Relaxed crystal structures

KNa2AuO2 (Pnnm), relaxed in r2SCAN:
{"group": "Pnnm", "cell": {"a": 5.476, "b": 10.006, "c": 3.914}, "sites": [["K", "2a", 0, 0, 0], ["Na", "4g", 0.4104, 0.2304, 0], ["Au", "2c", 0, 0.5, 0], ["O", "4g", 0.249, 0.6477, 0]]}

KNa2AgO2 (Pnnm), relaxed in r2SCAN:
{"group": "Pnnm", "cell": {"a": 5.494, "b": 10.14, "c": 3.867}, "sites": [["K", "2a", 0, 0, 0], ["Na", "4g", 0.407, 0.2324, 0], ["Ag", "2c", 0, 0.5, 0], ["O", "4g", 0.2505, 0.6465, 0]]}

Na2UO4 (Pbam), relaxed in r2SCAN:
{"group": "Pbam", "cell": {"a": 5.686, "b": 9.694, "c": 3.51}, "sites": [["Na", "4g", 0.0582, 0.3158, 0], ["U", "2b", 0, 0, 0.5], ["O", "4g", 0.211, 0.0543, 0], ["O", "4h", 0.1459, 0.8216, 0.5]]}

Na4ZnTeO6 (C2), relaxed in r2SCAN:
{"group": "C2", "cell": {"a": 5.472, "b": 9.416, "c": 5.66, "beta": 109.43}, "sites": [["Na", "2a", 0, 0, 0], ["Na", "2a", 0, 0.3189, 0], ["Na", "2a", 0, 0.6683, 0], ["Na", "2b", 0, 0.1609, 0.5], ["Zn", "2b", 0, 0.8291, 0.5], ["Te", "2b", 0, 0.494, 0.5], ["O", "4c", 0.2019, 0.6477, 0.7096], ["O", "4c", 0.2233, 0.4838, 0.295], ["O", "4c", 0.2328, 0.3522, 0.7113]]}

Na4CdO3 (Cc), relaxed in r2SCAN:
{"group": "Cc", "cell": {"a": 11.541, "b": 5.873, "c": 8.064, "beta": 112.17}, "sites": [["Na", "4a", 0, 0.1453, 0], ["Na", "4a", 0.1065, 0.3409, 0.7101], ["Na", "4a", 0.1865, 0.2169, 0.4083], ["Na", "4a", 0.2577, 0.3462, 0.1021], ["Cd", "4a", 0.3691, 0.1427, 0.8226], ["O", "4a", 0.0469, 0.4975, 0.9266], ["O", "4a", 0.1903, 0.0007, 0.6611], ["O", "4a", 0.315, 0.4771, 0.8761]]}

Na3AgO2 (Ibam), relaxed in r2SCAN:
{"group": "Ibam", "cell": {"a": 5.432, "b": 10.843, "c": 5.882}, "sites": [["Ag", "4c", 0, 0, 0], ["Na", "4b", 0.5, 0, 0.25], ["Na", "8g", 0, 0.2396, 0.25], ["O", "8j", 0.2742, 0.1353, 0]]}
